Relaxed point defects in Sc2Si2O7 (Fd-3m)

Each is one defect in a periodic cell, named by the atoms that it adds and removes. Nearby atoms may have rearranged, and its site needn't be the most stable one. Unless it was free, the lattice is the bulk crystal's, which may come from another functional.

One interstitial H atom (HO56Sc16Si16, charge +1), loosely relaxed in r2SCAN:
89
Lattice="0 9.2863 0 -9.2863 0 0 0 0 9.2863" pbc="T T T"
Si -2.327 2.32 0
O -5.778 8.099 0.649
O -1.166 3.485 0.685
O -8.132 3.961 1.139
O -6.276 5.783 1.147
O -3.472 8.585 1.147
O -8.111 1.168 1.152
O -1.637 1.16 1.16
O -3.492 3.005 1.166
O -3.483 5.795 1.155
O -0.692 5.807 1.155
O -8.113 7.646 1.178
O -5.221 1.028 1.294
O -5.812 3.438 1.622
O -1.145 8.128 1.631
H -4.831 0.388 1.931
Sc -0.015 2.328 2.31
Si -6.969 4.631 2.312
Sc -2.304 4.668 2.33
Sc -4.663 6.935 2.313
Si -0.007 6.947 2.319
Si -2.3 9.28 2.326
Si -4.618 2.407 2.382
Sc -7.147 9.215 2.392
O -3.472 1.172 3.022
O -8.128 5.795 2.997
O -1.145 0.689 3.478
O -5.778 1.67 3.509
O -7.656 3.474 3.469
O -3.937 3.518 3.493
O -1.16 3.483 3.483
O -5.802 5.322 3.47
O -1.164 6.278 3.476
O -8.616 8.113 3.493
O -3.001 8.132 3.473
O -5.809 8.151 3.456
O -8.113 1.142 3.961
O -3.489 5.818 3.954
Si -6.959 2.332 4.646
Sc -9.279 4.646 4.637
Si -4.637 4.656 4.647
Si -2.326 6.969 4.636
Sc -4.662 0.007 4.67
Si -0.007 0 4.659
Sc -2.305 2.326 4.664
Sc -6.934 6.955 4.653
O -5.811 3.505 5.332
O -1.164 8.13 5.328
O -6.276 1.173 5.824
O -3.483 1.166 5.81
O -0.692 1.165 5.799
O -8.137 3.01 5.793
O -3.491 3.965 5.808
O -8.119 5.814 5.792
O -5.332 5.821 5.785
O -1.637 5.807 5.799
O -3.489 7.652 5.787
O -8.128 8.608 5.811
O -1.172 3.482 6.277
O -5.803 8.136 6.284
Si -0.019 2.328 6.945
Sc -6.926 4.675 6.932
Si -4.637 6.958 6.949
Sc -2.305 9.276 6.937
Si -6.969 0.007 6.975
Sc -4.639 2.326 6.98
Si -2.329 4.648 6.958
Sc -9.28 6.967 6.959
O -8.132 1.181 7.645
O -3.491 5.797 7.64
O -1.166 1.634 8.122
O -8.623 3.49 8.116
O -5.824 3.484 8.122
O -3.015 3.478 8.127
O -1.172 5.33 8.123
O -5.811 6.274 8.101
O -7.656 8.137 8.132
O -3.936 8.112 8.087
O -1.161 8.123 8.123
O -5.812 0.698 8.168
O -3.491 1.153 8.601
O -8.137 5.813 8.597
Sc -7.132 2.409 9.196
Si -4.617 9.223 9.197
Sc -0.014 0.009 9.278
Sc -4.638 4.625 9.281
Si -0.019 4.661 9.278
Sc -2.306 6.941 9.281
Si -6.958 6.961 9.274

One interstitial H atom (HO56Sc16Si16, charge -1), loosely relaxed in r2SCAN:
89
Lattice="0 9.2863 0 -9.2863 0 0 0 0 9.2863" pbc="T T T"
Sc -7.01 2.334 0.001
Si -9.283 4.646 0.015
Sc -2.309 6.918 0.005
O -1.187 3.456 0.657
O -5.819 8.112 0.656
O -5.374 1.139 1.128
O -1.681 1.073 1.063
O -3.57 2.962 1.063
O -6.275 5.794 1.15
O -3.505 8.555 1.127
O -8.184 1.185 1.169
O -8.144 3.967 1.178
O -3.458 5.744 1.17
O -0.676 5.786 1.179
O -8.136 7.655 1.151
O -5.828 3.472 1.624
O -1.17 8.102 1.624
Sc -7.011 0.013 2.316
Si -4.691 2.287 2.277
Sc -0.198 2.322 2.312
Sc -2.324 4.438 2.308
Si -6.966 4.644 2.327
Sc -4.624 6.917 2.321
Si 0 6.963 2.329
Si -2.355 9.238 2.276
H -2.102 2.537 2.523
O -3.57 1.072 2.951
O -8.086 5.843 3.019
O -1.188 0.667 3.445
O -3.976 3.455 3.445
O -5.795 8.134 3.441
O -5.831 1.637 3.46
O -7.6 3.537 3.52
O -5.765 5.335 3.465
O -1.105 6.331 3.522
O -3.006 8.099 3.46
O -8.593 8.164 3.465
O -0.991 3.656 3.657
O -8.147 1.194 3.953
O -3.45 5.783 3.953
Sc -2.321 2.32 4.431
Si -9.283 0.027 4.634
Sc -4.635 0.011 4.605
Si -6.972 2.344 4.631
Si -4.616 4.647 4.635
Si -2.298 6.958 4.632
Sc -9.185 4.747 4.681
Sc -6.922 7.01 4.653
O -5.768 3.479 5.324
O -1.164 8.163 5.325
O -3.459 1.184 5.733
O -6.276 1.164 5.782
O -0.678 1.191 5.773
O -8.086 3.034 5.831
O -3.454 3.965 5.774
O -5.309 5.807 5.79
O -1.61 5.843 5.832
O -3.479 7.654 5.781
O -8.123 8.621 5.79
O -8.043 5.887 5.872
O -1.115 3.529 6.321
O -5.808 8.122 6.258
Sc -2.313 0.017 6.907
Sc -4.624 2.333 6.907
Si -0.004 2.348 6.944
Si -2.296 4.64 6.945
Si -6.969 0.011 6.951
Sc -6.937 4.652 6.988
Sc -9.277 6.994 6.989
Si -4.633 6.961 6.951
O -8.137 1.166 7.639
O -3.478 5.793 7.64
O -5.819 0.67 8.1
O -1.171 1.635 8.091
O -8.593 3.479 8.15
O -5.797 3.454 8.118
O -3.009 3.472 8.091
O -5.808 6.269 8.108
O -7.661 8.121 8.107
O -3.975 8.111 8.1
O -1.191 8.132 8.119
O -1.164 5.337 8.151
O -3.505 1.139 8.546
O -8.126 5.804 8.608
Si -2.355 2.287 9.229
Si -4.668 9.262 9.25
Sc -0.032 0.017 9.276
Sc -4.629 4.616 9.276
Si -6.968 6.962 9.281

One interstitial S atom (O56SSc16Si16, charge -2), loosely relaxed in r2SCAN:
89
Lattice="0 9.2863 0 -9.2863 0 0 0 0 9.2863" pbc="T T T"
Si -6.956 7.001 0.034
Sc -4.607 4.602 0.174
O -1.116 3.478 0.599
O -5.822 8.207 0.696
O -5.217 1.368 0.763
O -8.048 1.095 1.121
O -1.564 1.16 1.094
O -8.098 3.941 1.114
O -0.643 5.802 1.116
O -3.446 3.045 1.169
O -6.272 5.819 1.179
O -3.419 5.866 1.219
O -8.146 7.609 1.169
O -3.488 8.681 1.151
O -5.808 3.464 1.633
O -1.173 8.112 1.606
Si -4.674 2.134 2.148
Sc -2.088 4.591 2.126
Si -2.257 0.063 2.289
Si -6.968 4.627 2.32
Si -0.041 6.932 2.317
Sc -4.549 7.126 2.328
Sc -9.149 2.238 2.382
Sc -7.116 9.058 2.38
O -5.617 0.865 2.931
O -3.29 1.331 2.884
O -8.169 5.762 3.006
O -1.065 0.664 3.427
O -1.02 3.401 3.41
O -1.258 6.272 3.438
O -7.663 3.465 3.477
O -5.829 5.314 3.491
O -8.651 8.055 3.501
O -2.988 8.287 3.479
O -3.271 4.084 3.563
O -5.875 7.929 3.563
O -8.076 1.107 3.923
S -5.141 2.811 4.137
O -3.712 6.231 4.068
Sc -4.761 0.036 4.628
Sc -2.481 2.464 4.551
Si -4.496 4.836 4.569
Si -2.363 7.056 4.64
Si -0.021 9.259 4.644
Sc -0.119 4.605 4.693
Sc -6.96 6.78 4.656
Si -7.145 2.377 4.808
O -1.155 8.086 5.298
O -8.537 2.883 5.581
O -6.39 1.03 5.686
O -0.755 1.061 5.832
O -3.491 1.166 5.81
O -5.368 5.785 5.84
O -1.71 5.81 5.775
O -8.179 8.545 5.816
O -3.619 4.062 5.918
O -8.191 5.722 5.864
O -3.456 7.74 5.884
O -6.382 3.382 6.026
O -1.311 3.48 6.284
O -5.831 8.084 6.281
Sc -2.343 0.056 6.926
Si -0.09 2.312 6.917
Sc -4.763 2.414 6.862
Sc -0.063 6.971 6.912
Si -6.998 9.242 6.926
Si -2.38 4.672 7
Si -4.643 6.997 6.979
Sc -6.906 4.83 7.189
O -8.136 1.178 7.591
O -3.476 5.863 7.685
O -5.798 0.672 7.983
O -8.597 3.517 8.024
O -1.135 1.66 8.112
O -1.151 5.357 8.094
O -7.665 8.148 8.146
O -1.168 8.147 8.106
O -3.009 3.521 8.167
O -5.791 6.353 8.173
O -3.975 8.125 8.157
O -5.733 3.555 8.285
O -3.392 1.132 8.526
O -8.123 5.838 8.632
Sc -9.281 0.049 9.224
Si -4.633 0.045 9.191
Sc -6.941 2.293 9.212
Si -2.305 2.328 9.244
Si -9.254 4.638 9.233
Sc -2.36 7.015 9.257

One interstitial S atom (O56SSc16Si16), loosely relaxed in r2SCAN:
89
Lattice="0 9.2863 0 -9.2863 0 0 0 0 9.2863" pbc="T T T"
Si -4.622 0.031 0.003
Si -2.257 2.304 0.045
Sc -6.98 2.469 0.085
O -5.834 8.265 0.626
O -1.006 3.444 0.718
O -7.831 4.215 0.902
O -6.045 5.991 1.05
O -8.165 1.171 1.137
O -0.58 5.802 1.148
O -8.105 7.707 1.093
O -1.639 1.09 1.171
O -5.292 1.232 1.178
O -3.32 2.996 1.245
O -3.369 5.801 1.173
O -3.486 8.584 1.178
O -5.559 3.624 1.507
O -1.159 8.074 1.645
Si -6.719 4.915 2.095
Sc -2.071 4.679 2.226
Sc -6.89 0.042 2.259
Si -4.545 2.328 2.333
Si -9.204 6.979 2.295
Si -2.32 9.222 2.332
Sc -0.247 2.084 2.412
Sc -4.482 6.937 2.418
O -7.87 5.984 2.832
O -3.457 1.109 3.033
S -7.392 3.243 3.076
O -8.846 3.805 3.191
O -5.679 5.398 3.431
O -5.776 8.114 3.439
O -1.178 0.59 3.523
O -5.753 1.552 3.526
O -1.051 6.227 3.506
O -8.585 8.121 3.479
O -2.969 8.061 3.49
O -4.088 3.394 3.584
O -1.573 3.408 3.592
O -3.403 5.751 3.972
O -8.129 1.101 4.05
Sc -7.007 6.923 4.513
Sc -2.51 2.26 4.703
Si -4.614 4.618 4.661
Si -2.276 6.915 4.654
Si -9.274 9.239 4.682
Sc -4.671 9.22 4.686
Si -6.916 2.214 4.812
Sc -0.284 4.544 4.88
O -1.13 8.068 5.341
O -5.83 3.486 5.399
O -8.151 5.748 5.714
O -0.707 1.104 5.85
O -8.165 2.974 5.779
O -5.299 5.8 5.777
O -3.449 7.622 5.8
O -8.096 8.566 5.816
O -6.243 1.129 5.866
O -3.562 1.068 5.904
O -3.496 3.929 5.869
O -1.663 5.777 5.855
O -5.755 8.145 6.273
O -1.204 3.43 6.37
Sc -6.89 4.7 6.922
Sc -9.186 6.986 6.948
Si -4.618 6.977 6.944
Si -9.28 2.286 6.989
Si -2.336 4.631 7.027
Sc -2.289 9.24 6.955
Si -6.925 9.284 6.983
Sc -4.624 2.276 7.093
O -8.1 1.16 7.638
O -3.472 5.807 7.665
O -5.799 6.334 8.047
O -5.755 0.717 8.123
O -8.574 3.493 8.088
O -5.776 3.528 8.129
O -3.917 8.132 8.131
O -1.109 8.104 8.105
O -7.619 8.169 8.095
O -1.128 1.619 8.168
O -2.975 3.486 8.201
O -1.152 5.314 8.154
O -8.106 5.9 8.502
O -3.45 1.175 8.646
Sc -9.212 0.002 9.233
Si -9.195 4.682 9.232
Si -6.907 7.058 9.221
Sc -4.519 4.654 9.261
Sc -2.291 7.002 9.277

One interstitial S atom (O56SSc16Si16, charge +2), loosely relaxed in r2SCAN:
89
Lattice="0 9.2863 0 -9.2863 0 0 0 0 9.2863" pbc="T T T"
Si -2.43 2.469 0.035
Sc -4.623 4.582 0.014
Si -9.278 4.677 0.025
Sc -0.679 0.334 0.108
Sc -7.036 2.309 0.081
S -7.822 8.872 0.054
O -5.59 7.911 0.561
O -1.24 3.603 0.726
O -3.465 5.824 1.126
O -0.632 5.935 1.11
O -7.881 7.614 1.123
O -5.392 1.093 1.186
O -3.596 3.072 1.172
O -8.175 3.976 1.216
O -6.189 5.675 1.175
O -3.424 8.651 1.15
O -8.372 1.23 1.311
O -1.819 1.386 1.339
O -5.904 3.404 1.683
O -1.12 8.239 1.672
Si -4.709 2.314 2.343
Sc -4.596 7.057 2.256
Si -2.372 0.057 2.409
Sc -0.086 2.476 2.395
Si -6.985 4.629 2.366
Sc -2.424 4.672 2.386
Si -0.046 7 2.363
Sc -7.027 0.209 2.536
O -8.105 5.882 2.969
O -3.577 1.156 3.06
O -5.816 8.164 3.436
O -5.869 1.678 3.51
O -4 3.487 3.491
O -5.828 5.32 3.501
O -1.17 6.311 3.467
O -3.017 8.133 3.477
O -8.607 8.192 3.453
O -1.218 0.738 3.56
O -7.711 3.541 3.552
O -1.244 3.572 3.569
O -3.477 5.805 3.943
O -8.16 1.218 4.036
Si -4.649 4.65 4.648
Sc -6.902 6.912 4.595
Si -2.321 6.96 4.611
Sc -4.633 9.283 4.623
Si -0.018 0.037 4.674
Si -6.989 2.386 4.692
Sc -2.366 2.368 4.708
Sc -0.021 4.668 4.702
O -1.15 8.125 5.317
O -5.819 3.512 5.363
O -6.264 1.197 5.78
O -3.512 1.16 5.821
O -3.472 3.977 5.799
O -8.09 5.818 5.813
O -5.288 5.831 5.767
O -1.61 5.822 5.783
O -3.457 7.657 5.76
O -8.114 8.614 5.819
O -0.701 1.16 5.878
O -8.129 3.021 5.867
O -5.771 8.123 6.233
O -1.157 3.507 6.298
Si -6.882 0.042 6.84
Sc -2.351 9.197 6.848
Si -2.313 4.663 6.946
Si -4.585 6.961 6.919
Sc -0.035 6.969 6.898
Sc -4.66 2.278 7.029
Si -0.016 2.341 7.002
Sc -6.954 4.59 6.957
O -3.399 5.855 7.605
O -8.097 1.122 7.659
O -5.741 0.64 8.057
O -3.058 3.558 8.139
O -1.11 5.354 8.104
O -5.696 6.141 8.057
O -7.448 7.964 8.067
O -3.892 8.148 8.061
O -1.133 8.162 8.096
O -1.247 1.79 8.158
O -5.848 3.424 8.183
O -8.617 3.454 8.188
O -3.497 1.211 8.649
O -8.027 5.752 8.628
Sc -2.28 6.901 9.206
Si -6.711 6.686 9.263
Si -4.606 9.266 9.266

One interstitial S atom (O56SSc16Si16, charge +4), loosely relaxed in r2SCAN:
89
Lattice="0 9.2863 0 -9.2863 0 0 0 0 9.2863" pbc="T T T"
Si -0.001 4.642 0.003
O -1.236 3.409 0.619
O -5.808 8.121 0.667
O -1.831 1.157 1.14
O -3.488 2.812 1.14
O -6.28 5.816 1.142
O -8.113 7.65 1.142
O -8.193 1.175 1.161
O -5.382 1.164 1.154
O -8.163 3.976 1.207
O -3.468 5.737 1.161
O -0.667 5.767 1.207
O -3.479 8.547 1.153
O -5.857 3.516 1.578
O -1.126 8.074 1.578
S -2.485 2.159 2.132
Si -4.976 2.35 2.338
Si -6.961 4.697 2.32
Sc -4.695 6.922 2.286
Si -9.233 6.97 2.32
Si -2.293 8.954 2.339
Sc -7.008 9.234 2.285
Sc -9.049 2.467 2.461
Sc -2.176 4.881 2.461
O -3.479 1.163 2.796
O -8.088 5.842 3.032
O -1.231 0.639 3.397
O -4.004 3.412 3.396
O -5.852 1.589 3.507
O -7.573 3.517 3.505
O -5.761 5.334 3.453
O -1.126 6.357 3.505
O -5.793 8.137 3.462
O -3.054 8.078 3.507
O -8.596 8.169 3.453
O -1.03 3.613 3.6
O -8.159 1.22 3.964
O -3.424 5.771 3.964
Si 0.001 0.018 4.629
Si -4.625 4.644 4.629
Sc -6.949 6.98 4.632
Si -6.958 2.335 4.685
Sc -9.204 4.725 4.72
Si -2.309 6.972 4.685
Sc -4.724 9.206 4.777
Sc -2.174 2.468 4.867
O -5.758 3.465 5.319
O -1.178 8.172 5.32
O -3.468 1.176 5.726
O -6.279 1.157 5.805
O -0.663 1.223 5.752
O -8.086 3.048 5.829
O -3.42 3.98 5.751
O -5.305 5.802 5.789
O -1.595 5.844 5.829
O -3.487 7.651 5.805
O -8.128 8.625 5.789
O -8.059 5.87 5.855
O -1.123 3.52 6.34
O -5.804 8.125 6.271
Sc -4.698 2.3 6.911
Si -4.645 6.96 6.946
Sc -2.344 9.232 6.911
Si -6.969 9.285 6.946
Si -9.23 2.334 6.955
Sc -6.942 4.657 6.968
Si -2.309 4.7 6.955
Sc -9.273 6.989 6.965
O -8.112 1.156 7.635
O -3.487 5.818 7.635
O -5.807 0.679 8.11
O -1.126 1.588 8.055
O -5.795 3.476 8.123
O -3.055 3.517 8.055
O -5.805 6.285 8.11
O -7.644 8.124 8.11
O -3.964 8.122 8.11
O -1.167 8.135 8.123
O -8.597 3.464 8.157
O -1.179 5.333 8.156
O -3.478 1.165 8.532
O -8.128 5.801 8.611
Si -2.292 2.351 8.931
Sc -7.01 2.306 9.222
Sc -4.723 4.788 9.189
Sc -2.337 6.919 9.222
Sc -9.14 9.206 9.19
Si -6.972 6.958 9.272
Si -4.661 9.268 9.256

One interstitial S atom (O56SSc16Si16, charge -1, atomic moments summing to 0.8 μB), loosely relaxed in r2SCAN:
89
Lattice="0 9.2863 0 -9.2863 0 0 0 0 9.2863" pbc="T T T"
Sc -4.654 4.659 0.127
Si -6.958 6.988 0.052
O -1.136 3.494 0.605
O -5.81 8.191 0.704
O -5.24 1.331 0.798
O -1.549 1.164 1.069
O -3.454 3.076 1.098
O -8.108 3.94 1.13
O -0.653 5.806 1.128
O -3.475 8.699 1.149
O -8.048 1.094 1.16
O -6.267 5.817 1.216
O -3.437 5.873 1.195
O -8.139 7.612 1.185
O -5.797 3.466 1.612
O -1.164 8.122 1.615
Si -4.602 2.183 2.054
Sc -2.139 4.604 2.145
Si -2.242 0.081 2.279
Si -6.969 4.605 2.332
Si -0.038 6.935 2.327
Sc -4.503 7.202 2.288
Sc -9.167 2.27 2.373
Sc -7.114 9.059 2.405
O -3.241 1.394 2.81
O -5.532 0.813 3.013
O -8.158 5.763 3.017
O -1.065 0.685 3.434
O -1.058 3.431 3.425
O -1.251 6.284 3.447
O -7.688 3.439 3.466
O -3.426 4.018 3.518
O -8.646 8.064 3.512
O -2.99 8.322 3.488
O -5.857 5.186 3.579
O -5.871 7.878 3.551
O -8.068 1.11 3.945
S -5.195 2.544 4.035
O -3.685 6.225 4.025
Sc -2.482 2.429 4.527
Si -4.497 4.883 4.589
Sc -6.982 6.754 4.639
Si -2.357 7.07 4.638
Sc -0.147 4.626 4.714
Sc -4.77 9.213 4.746
Si -0.016 9.271 4.654
Si -7.164 2.386 4.802
O -1.157 8.104 5.312
O -8.468 2.934 5.658
O -6.402 1.087 5.763
O -0.733 1.095 5.821
O -3.482 1.156 5.812
O -6.234 3.504 5.829
O -5.347 5.837 5.843
O -1.729 5.809 5.764
O -8.176 8.561 5.832
O -3.639 4.038 5.86
O -8.2 5.733 5.871
O -3.466 7.741 5.875
O -1.302 3.492 6.267
O -5.835 8.103 6.305
Sc -2.315 0.071 6.937
Si -0.087 2.323 6.932
Sc -4.747 2.401 6.871
Sc -0.024 7.002 6.934
Si -2.381 4.67 6.978
Si -4.642 7 6.99
Si -7.011 9.255 6.961
Sc -6.921 4.8 7.155
O -8.148 1.177 7.631
O -3.484 5.848 7.671
O -5.806 0.664 8.016
O -8.606 3.516 8.047
O -1.153 1.667 8.095
O -3.02 3.511 8.113
O -1.159 5.363 8.096
O -1.159 8.155 8.115
O -5.762 3.527 8.244
O -5.795 6.324 8.181
O -7.667 8.132 8.155
O -3.967 8.113 8.161
O -3.411 1.142 8.526
O -8.119 5.829 8.646
Si -4.629 0.033 9.19
Sc -6.957 2.28 9.229
Si -2.305 2.341 9.215
Si -9.26 4.642 9.245
Sc -2.322 6.973 9.235
Sc -0.003 0.044 9.264

One interstitial S atom (O56SSc16Si16, charge +1, atomic moments summing to 0.8 μB), loosely relaxed in r2SCAN:
89
Lattice="0 9.2863 0 -9.2863 0 0 0 0 9.2863" pbc="T T T"
Sc -6.999 2.306 0.035
Si -2.394 2.441 0.028
Si -0.004 4.685 0.014
Si -6.832 6.792 0.037
S -7.776 9.217 0.033
Sc -4.672 4.586 0.057
Sc -0.709 0.229 0.189
O -5.64 7.976 0.631
O -1.217 3.576 0.717
O -5.345 1.126 1.139
O -3.49 5.819 1.141
O -0.698 5.883 1.142
O -3.577 3.061 1.151
O -8.172 4.015 1.196
O -6.208 5.692 1.166
O -3.421 8.638 1.161
O -8.355 1.287 1.305
O -7.951 7.432 1.265
O -1.809 1.374 1.359
O -5.876 3.429 1.652
O -1.136 8.216 1.72
Si -4.695 2.315 2.323
Si -9.279 6.977 2.343
Sc -4.613 7.05 2.264
Si -2.375 0.041 2.431
Sc -0.072 2.517 2.362
Si -6.979 4.631 2.355
Sc -2.379 4.721 2.388
Sc -7.067 0.088 2.465
O -3.574 1.151 3.058
O -8.143 5.794 3.058
O -5.875 1.655 3.449
O -7.686 3.497 3.5
O -3.995 3.484 3.479
O -5.821 5.322 3.499
O -1.175 6.313 3.474
O -5.818 8.145 3.458
O -3.034 8.126 3.499
O -8.609 8.164 3.49
O -1.225 0.722 3.576
O -1.233 3.578 3.565
O -8.157 1.184 4.03
O -3.476 5.798 3.959
Sc -4.659 0.034 4.608
Si -6.984 2.357 4.645
Si -4.649 4.637 4.641
Sc -6.905 6.909 4.625
Si -2.324 6.958 4.634
Si -0.014 0.024 4.68
Sc -2.328 2.348 4.698
Sc -9.272 4.677 4.681
O -5.815 3.491 5.338
O -1.156 8.122 5.336
O -6.221 1.169 5.719
O -3.492 1.157 5.811
O -8.143 3.057 5.799
O -3.477 3.962 5.797
O -8.1 5.828 5.833
O -5.307 5.808 5.786
O -1.61 5.813 5.798
O -3.461 7.646 5.794
O -8.118 8.597 5.834
O -0.705 1.158 5.873
O -5.774 8.11 6.226
O -1.17 3.489 6.303
Si -6.866 0.046 6.822
Si -2.322 4.646 6.948
Si -4.621 6.948 6.943
Sc -0.029 6.976 6.924
Sc -2.361 9.202 6.875
Si -9.282 2.35 6.977
Sc -4.629 2.316 6.991
Sc -6.971 4.611 6.975
O -7.994 1.25 7.472
O -3.439 5.825 7.617
O -5.683 0.666 8.013
O -3.04 3.523 8.127
O -1.144 5.341 8.11
O -5.759 6.2 8.099
O -7.423 8.095 8.123
O -3.913 8.119 8.095
O -1.159 8.131 8.117
O -1.162 1.745 8.195
O -5.824 3.447 8.153
O -8.603 3.492 8.156
O -3.432 1.169 8.63
O -8.091 5.807 8.598
Sc -2.334 6.857 9.182
Si -4.593 9.275 9.271

One interstitial S atom (O56SSc16Si16, charge +3, atomic moments summing to 0.8 μB), loosely relaxed in r2SCAN:
89
Lattice="0 9.2863 0 -9.2863 0 0 0 0 9.2863" pbc="T T T"
Si -2.343 2.355 0.041
Si -0.045 4.681 0.048
Si -6.948 6.925 0.002
Si -4.508 9.242 0.072
Sc -0.311 0.058 0.251
Sc -7.03 2.765 0.397
O -5.831 8.188 0.626
O -1.198 3.522 0.735
O -5.34 1.221 1.08
O -8.179 7.707 1.079
O -1.745 1.193 1.23
O -3.525 3.046 1.176
O -3.503 5.833 1.171
O -6.299 5.865 1.225
O -0.722 5.864 1.164
O -3.508 8.592 1.235
O -8.301 1.306 1.252
O -8.212 4.106 1.308
O -1.244 8.16 1.673
O -5.815 3.593 1.752
Si -4.673 2.348 2.331
Sc -2.378 4.647 2.334
Si -0.036 7.017 2.313
Sc -7.109 0.01 2.374
Si -2.397 0.021 2.398
Si -6.994 4.755 2.431
Sc -4.632 6.976 2.369
Sc -0.069 2.386 2.485
O -3.564 1.165 3.023
O -8.131 5.911 3.063
O -5.882 1.66 3.427
O -8.703 8.248 3.365
O -1.257 0.746 3.543
O -3.978 3.472 3.518
O -1.178 6.318 3.492
O -5.87 8.136 3.453
O -3.057 8.14 3.53
O -7.696 3.556 3.57
O -1.239 3.557 3.566
O -5.811 5.344 3.551
O -8.2 1.207 3.978
O -3.498 5.802 3.981
Sc -4.664 0.059 4.55
Si -0.072 0.011 4.615
Sc -0.063 4.782 4.618
Si -7 2.329 4.653
Sc -2.372 2.341 4.672
Si -4.633 4.615 4.677
Sc -6.859 6.823 4.652
Si -2.341 6.967 4.663
O -1.192 8.142 5.325
O -5.793 3.42 5.366
O -8.161 8.47 5.64
O -6.314 1.045 5.684
O -3.516 1.143 5.824
O -3.467 3.945 5.834
O -8.102 5.765 5.844
O -1.62 5.805 5.818
O -0.66 1.134 5.884
O -8.094 2.94 5.917
O -5.303 5.72 5.858
O -3.444 7.603 5.861
O -5.738 8.003 6.137
O -1.164 3.497 6.309
Si -6.941 9.037 6.544
Sc -2.316 9.214 6.911
Sc -4.523 2.428 6.991
Si -0.076 2.385 6.98
Sc -6.988 4.526 6.968
Si -2.296 4.648 6.976
Si -4.598 6.903 6.982
Sc -0.005 6.913 6.995
O -8.028 0.943 7.547
O -3.45 5.777 7.678
O -5.751 0.496 7.927
O -7.51 8.022 7.944
O -2.994 3.479 8.136
O -1.148 5.329 8.136
O -1.114 1.645 8.201
O -8.596 3.428 8.223
O -5.81 3.408 8.206
O -5.754 6.242 8.165
O -3.93 8.103 8.153
O -1.124 8.132 8.155
O -3.488 1.154 8.612
O -8.116 5.781 8.625
S -7.052 0.625 8.737
Sc -4.611 4.696 9.249
Sc -2.308 6.919 9.27

One interstitial C atom (CO56Sc16Si16, charge +2), loosely relaxed in r2SCAN:
89
Lattice="0 9.2863 0 -9.2863 0 0 0 0 9.2863" pbc="T T T"
Sc -4.591 4.702 0.01
Sc -0.005 9.283 0.022
O -1.179 3.505 0.679
O -5.781 8.107 0.68
O -3.336 5.951 1.018
O -5.367 1.159 1.135
O -8.126 3.918 1.134
O -8.118 1.168 1.156
O -1.622 1.166 1.163
O -3.499 2.942 1.176
O -6.343 5.785 1.174
O -0.633 5.802 1.161
O -8.119 7.663 1.163
O -3.484 8.654 1.162
O -1.148 8.137 1.616
O -5.709 3.575 1.801
Si -4.618 2.123 2.297
Sc -0.035 2.31 2.309
Si -7.162 4.666 2.297
Sc -2.317 4.701 2.262
Sc -4.578 6.976 2.264
Si -0.007 6.977 2.312
Sc -6.976 9.25 2.307
Si -2.307 9.278 2.312
C -4.814 4.47 2.489
O -3.455 1.159 3.045
O -8.125 5.83 3.044
O -4.122 3.578 3.384
O -5.706 5.162 3.382
O -1.154 0.682 3.483
O -5.795 1.61 3.475
O -7.675 3.49 3.474
O -1.211 3.491 3.472
O -1.177 6.284 3.459
O -8.603 8.131 3.483
O -5.795 8.076 3.473
O -3.001 8.107 3.458
O -8.125 1.161 3.954
O -3.498 5.787 4.019
Si 0 -0.001 4.632
Si -6.971 2.315 4.65
Si -2.316 6.969 4.643
Sc -2.155 2.237 4.725
Sc -0.037 4.656 4.653
Sc -7.048 7.129 4.727
Sc -4.635 9.254 4.658
Si -4.619 4.667 4.838
O -1.156 8.13 5.311
O -5.796 3.491 5.352
O -6.276 1.16 5.802
O -3.478 1.17 5.796
O -0.673 1.165 5.798
O -8.124 3.009 5.804
O -3.456 3.92 5.803
O -8.117 5.806 5.795
O -5.366 5.83 5.802
O -1.622 5.801 5.798
O -3.485 7.663 5.797
O -8.12 8.613 5.798
O -1.155 3.48 6.282
O -5.806 8.13 6.282
Si -6.953 0 6.965
Sc -4.624 2.315 7.004
Si 0 2.332 6.964
Sc -6.974 4.654 7
Si -2.309 4.65 6.972
Sc 0.001 6.943 6.967
Si -4.634 6.977 6.972
Sc -2.344 9.281 6.965
O -8.12 1.165 7.636
O -3.482 5.803 7.598
O -5.805 0.682 8.119
O -1.155 1.651 8.12
O -8.604 3.479 8.119
O -3.002 3.503 8.141
O -1.148 5.347 8.112
O -5.781 6.284 8.142
O -7.634 8.13 8.12
O -3.938 8.137 8.113
O -1.1 8.184 8.064
O -5.794 3.492 8.178
O -3.484 1.166 8.587
O -8.12 5.801 8.587
Sc -7.048 2.237 9.12
Sc -2.254 7.025 9.208
Si -2.316 2.321 9.28
Si -0.007 4.65 9.273
Si -6.965 6.969 9.28
Si -4.635 9.278 9.273
